Relaxed structures from a DFT study of the reaction Mg(C5H5)2(g) + NH2* → NH(MgC5H5)* + C5H6(g) (exchange with a surface group; the two bonds swap partners) at a surface Ga atom on otherwise H-covered Al0.25Ga0.75N(0001)

They can include metastable forms and reference structures, such as a clean host or a free molecule. Learned potentials proposed many of the starting structures, and made any amorphous part.

A slab (Al12B3F9Ga36H19N49), relaxed in r2SCAN+rVV10 with the first 45 atoms held:
128
Lattice="10.9418 0 0 -5.4709 9.4759 0 0 0 30" pbc="T T F"
F 3.07 1.156 6
F 8.406 2.08 6
F -0.534 3.081 6
F -2.401 4.314 6
F 2.935 5.239 6
F 4.937 6.24 6
F 3.07 7.473 6
F -2.536 8.398 6
F -0.534 9.398 6
B 3.647 0 6.457
B -1.824 3.159 6.457
B 3.647 6.317 6.457
H 9.118 0 6.987
H 0.912 1.579 6.987
H 6.383 1.579 6.987
H 3.647 3.159 6.987
H 0.912 4.738 6.987
H 6.383 4.738 6.987
H -1.824 6.317 6.987
H -4.559 7.897 6.987
H 0.912 7.897 6.987
N 3.647 0 7.997
N 9.118 0 7.997
N 0.912 1.579 7.997
N 6.383 1.579 7.997
N -1.824 3.159 7.997
N 3.647 3.159 7.997
N 0.912 4.738 7.997
N 6.383 4.738 7.997
N -1.824 6.317 7.997
N 3.647 6.317 7.997
N -4.559 7.897 7.997
N 0.912 7.897 7.997
Ga 1.824 0 8.622
Ga 7.295 0 8.622
Ga -0.912 1.579 8.622
Al 4.559 1.579 8.622
Ga 1.824 3.159 8.622
Ga 7.294 3.159 8.622
Ga -0.912 4.738 8.622
Al 4.559 4.738 8.622
Al -3.647 6.317 8.622
Ga 1.824 6.317 8.622
Ga -0.912 7.897 8.622
Ga 4.559 7.897 8.622
N 4.612 1.58 10.51
N 1.819 3.149 10.548
N 4.558 4.745 10.499
N 7.269 6.354 10.51
N 7.324 0.026 10.557
N 10.007 1.536 10.57
N 7.267 3.136 10.569
N -0.919 4.744 10.565
N 1.825 6.324 10.567
N -0.899 7.887 10.555
N 4.58 7.932 10.592
N -3.673 9.435 10.561
Ga 0.905 1.559 11.199
Al 6.403 1.567 11.158
Ga 3.66 3.159 11.177
Ga 9.112 3.151 11.195
Ga 0.91 4.739 11.21
Ga 6.375 4.748 11.195
Ga -1.838 6.33 11.216
Ga 3.657 6.321 11.211
Ga 0.915 7.911 11.221
Al 6.378 7.896 11.19
Ga -1.826 9.472 11.168
Al 3.644 9.466 11.184
N 6.445 1.528 13.029
N 0.915 1.581 13.127
N 3.666 3.189 13.108
N 6.321 4.745 13.142
N 0.934 4.775 13.142
N -4.557 7.892 13.078
N -1.828 9.471 13.1
N 3.606 9.457 13.066
N -1.819 3.179 13.152
N -1.834 6.341 13.156
N 3.625 6.265 13.204
N 0.939 7.898 13.163
Ga 10.025 1.542 13.728
Ga 4.609 1.573 13.656
Ga 7.256 3.149 13.73
Al 1.795 6.329 13.748
Ga 4.572 7.914 13.745
Al 1.833 9.467 13.746
Ga 1.827 3.159 13.786
Al 4.552 4.699 13.777
Ga -0.891 4.782 13.781
Ga 7.277 6.321 13.826
Ga -0.914 7.925 13.839
Ga -3.647 9.469 13.793
N 4.674 1.589 15.525
N 1.86 9.43 15.612
N 1.81 0.02 15.726
N 9.987 1.524 15.675
N 1.791 3.17 15.716
N 7.287 3.174 15.686
N 4.52 4.67 15.732
N 1.754 6.326 15.652
N 7.285 6.315 15.738
N 4.553 7.927 15.714
N -0.852 4.771 15.756
N -0.906 7.965 15.803
Ga -1.807 3.17 15.982
Ga 3.613 6.315 15.976
Ga 3.646 0.155 16.316
Ga 3.617 2.988 16.308
Ga 6.438 1.532 16.354
Ga 0.855 1.581 16.441
Al 0.953 4.743 16.388
Al 0.928 7.936 16.359
Al 3.601 9.463 16.36
Ga 6.385 4.744 16.473
Ga -1.838 6.361 16.507
Ga -4.546 7.9 16.481
N 3.518 1.59 17.829
H 9.073 0.034 17.946
H 6.377 1.548 17.909
H 1.016 7.937 17.946
H 0.721 1.619 17.985
H 1.097 4.738 17.975
H 6.328 4.668 18.021
H -4.564 7.916 18.03
H -1.857 6.304 18.054
H 4.38 1.591 18.372
H 2.74 1.594 18.483

A slab (Al12B3C10F9Ga36H29MgN49), relaxed in r2SCAN+rVV10 with the first 45 atoms held:
149
Lattice="10.9418 0 0 -5.4709 9.4759 0 0 0 30" pbc="T T F"
F 3.07 1.156 6
F 8.406 2.08 6
F -0.534 3.081 6
F -2.401 4.314 6
F 2.935 5.239 6
F 4.937 6.24 6
F 3.07 7.473 6
F -2.536 8.398 6
F -0.534 9.398 6
B 3.647 0 6.457
B -1.824 3.159 6.457
B 3.647 6.317 6.457
H 9.118 0 6.987
H 0.912 1.579 6.987
H 6.383 1.579 6.987
H 3.647 3.159 6.987
H 0.912 4.738 6.987
H 6.383 4.738 6.987
H -1.824 6.317 6.987
H -4.559 7.897 6.987
H 0.912 7.897 6.987
N 3.647 0 7.997
N 9.118 0 7.997
N 0.912 1.579 7.997
N 6.383 1.579 7.997
N -1.824 3.159 7.997
N 3.647 3.159 7.997
N 0.912 4.738 7.997
N 6.383 4.738 7.997
N -1.824 6.317 7.997
N 3.647 6.317 7.997
N -4.559 7.897 7.997
N 0.912 7.897 7.997
Ga 1.824 0 8.622
Ga 7.295 0 8.622
Ga -0.912 1.579 8.622
Al 4.559 1.579 8.622
Ga 1.824 3.159 8.622
Ga 7.294 3.159 8.622
Ga -0.912 4.738 8.622
Al 4.559 4.738 8.622
Al -3.647 6.317 8.622
Ga 1.824 6.317 8.622
Ga -0.912 7.897 8.622
Ga 4.559 7.897 8.622
N 4.614 1.584 10.514
N 4.562 4.741 10.501
N 7.264 6.348 10.502
N 7.326 0.041 10.564
N 10.008 1.537 10.564
N 7.267 3.127 10.571
N 1.82 3.151 10.555
N -0.921 4.732 10.557
N 1.823 6.317 10.559
N -0.898 7.888 10.561
N 4.573 7.942 10.587
N -3.671 9.438 10.568
Ga 3.651 0.008 11.168
Al 9.118 0.005 11.199
Ga 0.893 1.565 11.201
Al 6.396 1.576 11.189
Ga 9.109 3.142 11.207
Ga 3.661 3.158 11.182
Ga 0.899 4.74 11.217
Ga 6.383 4.735 11.201
Ga -1.842 6.311 11.194
Ga 3.658 6.323 11.194
Ga 0.934 7.914 11.196
Al 6.372 7.889 11.169
N 6.37 7.873 13.049
N 3.657 0.008 13.119
N 9.083 0.011 13.088
N 6.416 1.542 13.08
N 0.901 1.589 13.131
N -1.824 3.162 13.146
N 3.67 3.196 13.122
N 6.341 4.725 13.143
N -1.841 6.306 13.123
N 0.977 7.9 13.131
N 0.912 4.779 13.152
N 3.628 6.273 13.17
Ga 4.598 1.608 13.727
Al 1.812 6.324 13.726
Ga -0.877 7.869 13.707
Ga 4.558 7.92 13.731
Ga -3.68 9.454 13.711
Al 7.306 0.007 13.753
Ga 10.017 1.581 13.825
Ga 7.297 3.145 13.817
Ga 1.823 3.167 13.771
Ga -0.933 4.736 13.828
Al 4.566 4.726 13.75
Ga 7.275 6.312 13.801
N 1.773 6.328 15.638
N -0.842 7.892 15.645
N 1.851 9.455 15.621
N 4.564 1.606 15.694
N 7.315 3.141 15.748
N 1.788 3.199 15.694
N 4.55 4.726 15.664
N 7.288 6.312 15.713
N 4.548 7.94 15.697
N -3.661 9.435 15.651
N 10.032 1.548 15.764
N -0.901 4.751 15.773
Ga -1.815 9.456 15.939
Ga 3.627 6.334 16.018
Al 9.086 0.006 16.348
Al 0.901 4.759 16.261
Al 0.94 7.936 16.307
Ga 6.417 1.54 16.428
Ga 0.936 1.562 16.404
Ga 3.605 3.168 16.354
Ga 6.4 4.727 16.43
Ga -1.826 6.359 16.445
Ga -1.797 3.152 16.517
Ga 6.382 7.871 16.457
H 1.283 1.441 17.909
H 0.956 4.815 17.876
H 0.898 7.944 17.89
H 3.564 9.434 17.937
H 6.297 1.488 17.978
H 6.267 4.701 17.977
H -1.831 6.662 17.957
H 6.344 7.918 18.006
N 3.464 3.142 18.288
H 3.208 2.188 18.54
H 8.152 2.427 18.622
C 9.057 3.046 18.603
H 4.383 3.297 18.7
H 3.546 7.331 18.668
H -0.46 1.374 19.09
H -2.774 5.066 19.111
C -0.729 2.405 19.24
Mg 2.156 4.484 19.241
C -1.987 4.349 19.278
C 3.289 6.599 19.428
H 5.185 5.468 19.726
C 4.173 5.677 20.043
H 1.214 7.218 19.961
C -0.158 3.281 20.124
C -0.95 4.494 20.146
C 2.072 6.598 20.168
H 0.635 3.03 20.826
H -0.758 5.361 20.762
C 3.506 5.082 21.13
C 2.207 5.663 21.218
H 3.918 4.346 21.804
H 1.47 5.451 21.979

A slab (Al12B3C5F9Ga36H23MgN49), relaxed in r2SCAN+rVV10 with the first 45 atoms held:
138
Lattice="10.9418 0 0 -5.4709 9.4759 0 0 0 30" pbc="T T F"
F 3.07 1.156 6
F 8.406 2.08 6
F -0.534 3.081 6
F -2.401 4.314 6
F 2.935 5.239 6
F 4.937 6.24 6
F 3.07 7.473 6
F -2.536 8.398 6
F -0.534 9.398 6
B 3.647 0 6.457
B -1.824 3.159 6.457
B 3.647 6.317 6.457
H 9.118 0 6.987
H 0.912 1.579 6.987
H 6.383 1.579 6.987
H 3.647 3.159 6.987
H 0.912 4.738 6.987
H 6.383 4.738 6.987
H -1.824 6.317 6.987
H -4.559 7.897 6.987
H 0.912 7.897 6.987
N 3.647 0 7.997
N 9.118 0 7.997
N 0.912 1.579 7.997
N 6.383 1.579 7.997
N -1.824 3.159 7.997
N 3.647 3.159 7.997
N 0.912 4.738 7.997
N 6.383 4.738 7.997
N -1.824 6.317 7.997
N 3.647 6.317 7.997
N -4.559 7.897 7.997
N 0.912 7.897 7.997
Ga 1.824 0 8.622
Ga 7.295 0 8.622
Ga -0.912 1.579 8.622
Al 4.559 1.579 8.622
Ga 1.824 3.159 8.622
Ga 7.294 3.159 8.622
Ga -0.912 4.738 8.622
Al 4.559 4.738 8.622
Al -3.647 6.317 8.622
Ga 1.824 6.317 8.622
Ga -0.912 7.897 8.622
Ga 4.559 7.897 8.622
N 4.613 1.58 10.509
N 1.819 3.149 10.548
N 4.559 4.746 10.499
N 7.27 6.354 10.511
N 7.324 0.024 10.557
N 10.006 1.536 10.571
N 7.267 3.137 10.569
N -0.92 4.745 10.566
N 1.825 6.325 10.568
N -0.898 7.886 10.554
N 4.58 7.931 10.592
N -3.673 9.434 10.56
Ga 0.906 1.558 11.196
Al 6.404 1.567 11.157
Ga 3.661 3.159 11.173
Ga 9.111 3.153 11.194
Ga 0.91 4.741 11.209
Ga 6.374 4.749 11.197
Ga -1.838 6.332 11.22
Ga 3.657 6.32 11.214
Ga 0.915 7.91 11.225
Al 6.378 7.894 11.19
Ga -1.824 9.471 11.165
Al 3.643 9.464 11.183
N 6.45 1.527 13.025
N 0.915 1.581 13.125
N 3.667 3.189 13.101
N 6.32 4.745 13.145
N 0.935 4.777 13.141
N 6.384 7.889 13.078
N -1.826 9.471 13.094
N 3.605 9.454 13.067
N -1.82 3.183 13.151
N -1.834 6.344 13.162
N 3.625 6.263 13.21
N 0.937 7.898 13.169
Ga 10.021 1.543 13.715
Ga 4.611 1.573 13.651
Ga 7.253 3.148 13.73
Ga 4.572 7.912 13.748
Al 1.832 9.467 13.749
Ga 1.834 3.162 13.775
Al 4.55 4.693 13.786
Ga -0.89 4.785 13.781
Al 1.794 6.329 13.753
Ga 7.276 6.32 13.829
Ga -3.641 9.466 13.783
Ga -0.916 7.932 13.853
N 4.686 1.589 15.509
N 1.864 9.427 15.616
N 1.815 0.017 15.715
N 9.982 1.526 15.667
N 1.796 3.17 15.703
N 7.287 3.176 15.686
N 4.515 4.66 15.74
N 1.752 6.321 15.661
N 7.284 6.317 15.744
N 4.553 7.924 15.721
N -0.85 4.773 15.76
N -0.91 7.977 15.817
Ga -1.812 3.176 15.976
Ga 3.615 6.307 15.98
Ga 0.866 1.582 16.349
Ga 3.651 0.189 16.366
Ga 6.432 1.532 16.356
Ga 3.624 2.958 16.354
Al 0.956 4.735 16.379
Al 0.925 7.937 16.363
Al 3.601 9.462 16.359
Ga 6.379 4.741 16.476
Ga -1.837 6.369 16.512
Ga -4.542 7.904 16.475
N 3.435 1.594 17.838
H 9.106 0.053 17.948
H 6.394 1.546 17.911
H 0.597 1.621 17.917
H 1.109 4.657 17.975
H 6.332 4.674 18.025
H 1.031 7.922 17.952
H -4.543 7.97 18.029
H -1.855 6.295 18.06
H 4.334 1.594 18.327
Mg 1.991 1.639 19.248
H -0.587 1.358 20.777
C 0.469 1.482 20.967
H 0.714 3.699 21.049
C 1.413 0.434 21.125
C 1.156 2.715 21.104
H -4.274 8.852 21.091
C 2.681 1.02 21.372
C 2.524 2.428 21.355
H 3.304 3.157 21.525
H 3.603 0.486 21.551
